Relaxed point defects in Ba2SrB18 (P4/mmm)

Each is one defect in a periodic cell, named by the atoms that it adds and removes. Nearby atoms may have rearranged, and its site needn't be the most stable one. Unless it was free, the lattice is the bulk crystal's, which may come from another functional.

One interstitial Rh atom (B90Ba10RhSr5), relaxed in r2SCAN with the lattice free:
106
Lattice="8.5366 -4.2446 0 4.2704 8.4935 0 0 0 12.7412" pbc="T T T"
B 2.138 2.09 0.837
B 10.681 2.134 0.837
B 6.388 -2.152 0.85
B 6.409 2.112 0.859
B 6.431 6.376 0.85
B 9.405 -2.167 2.118
B 5.14 -2.14 2.096
B 7.657 -2.149 2.097
B 2.151 -0.873 2.084
B 6.392 -0.893 2.104
B 10.68 0.848 2.118
B 2.143 0.856 2.091
B 6.399 0.859 2.11
B 3.406 2.084 2.122
B 5.148 2.109 2.107
B 7.671 2.116 2.107
B 9.413 2.14 2.122
B 2.138 3.377 2.118
B 6.419 3.366 2.11
B 10.676 3.369 2.091
B 6.427 5.118 2.104
B 10.668 5.098 2.084
B 3.413 6.391 2.118
B 5.161 6.374 2.097
B 7.679 6.364 2.096
B 6.399 -2.152 3.354
B 2.137 2.112 3.355
B 6.409 2.112 3.36
B 10.681 2.113 3.355
B 6.419 6.377 3.354
Ba 4.28 -0.014 4.247
Ba 8.535 -0.014 4.229
Ba 4.284 4.239 4.229
Ba 8.538 4.239 4.247
Ba 4.276 8.481 4.246
B 6.405 -2.142 5.107
B 2.14 2.123 5.108
B 6.409 2.112 5.109
B 10.679 2.102 5.108
B 6.413 6.367 5.107
B 5.15 -2.137 6.363
B 7.664 -2.135 6.363
B 9.418 -2.129 6.363
B 2.141 -0.878 6.363
B 6.407 -0.885 6.363
B 2.141 0.863 6.363
B 6.408 0.859 6.363
B 10.678 0.856 6.363
B 3.399 2.117 6.363
B 5.152 2.115 6.363
B 7.666 2.109 6.363
B 9.419 2.108 6.363
B 2.14 3.369 6.363
B 6.41 3.366 6.363
B 10.677 3.362 6.363
B 6.411 5.109 6.363
B 10.678 5.102 6.363
B 3.4 6.354 6.363
B 5.154 6.359 6.363
B 7.668 6.361 6.363
B 6.405 -2.142 7.618
B 2.14 2.123 7.617
B 6.409 2.112 7.616
B 10.679 2.102 7.617
B 6.413 6.367 7.618
Ba 4.28 -0.014 8.478
Ba 8.535 -0.014 8.496
Ba 4.284 4.239 8.496
Ba 8.538 4.239 8.478
Ba 4.276 8.481 8.479
B 6.399 -2.152 9.371
B 2.137 2.112 9.37
B 6.409 2.112 9.365
B 10.681 2.113 9.37
B 6.419 6.377 9.371
B 9.405 -2.167 10.607
B 5.14 -2.14 10.63
B 7.657 -2.149 10.628
B 2.151 -0.873 10.641
B 6.392 -0.893 10.621
B 10.68 0.848 10.607
B 2.143 0.856 10.634
B 6.399 0.859 10.615
B 3.406 2.084 10.603
B 5.148 2.109 10.618
B 7.671 2.116 10.618
B 9.413 2.14 10.603
B 2.138 3.377 10.607
B 6.419 3.366 10.615
B 10.676 3.369 10.634
B 6.427 5.118 10.621
B 10.668 5.098 10.641
B 3.413 6.391 10.607
B 5.161 6.374 10.628
B 7.679 6.364 10.63
B 6.388 -2.152 11.875
B 2.138 2.09 11.888
B 6.409 2.112 11.867
B 10.681 2.134 11.888
B 6.431 6.376 11.875
Sr 4.232 0.002 12.733
Sr 8.064 -0.029 12.733
Rh 2.141 4.235 12.733
Sr 8.586 4.223 12.733
Sr 4.754 4.253 12.733
Sr 4.276 8.481 12.733
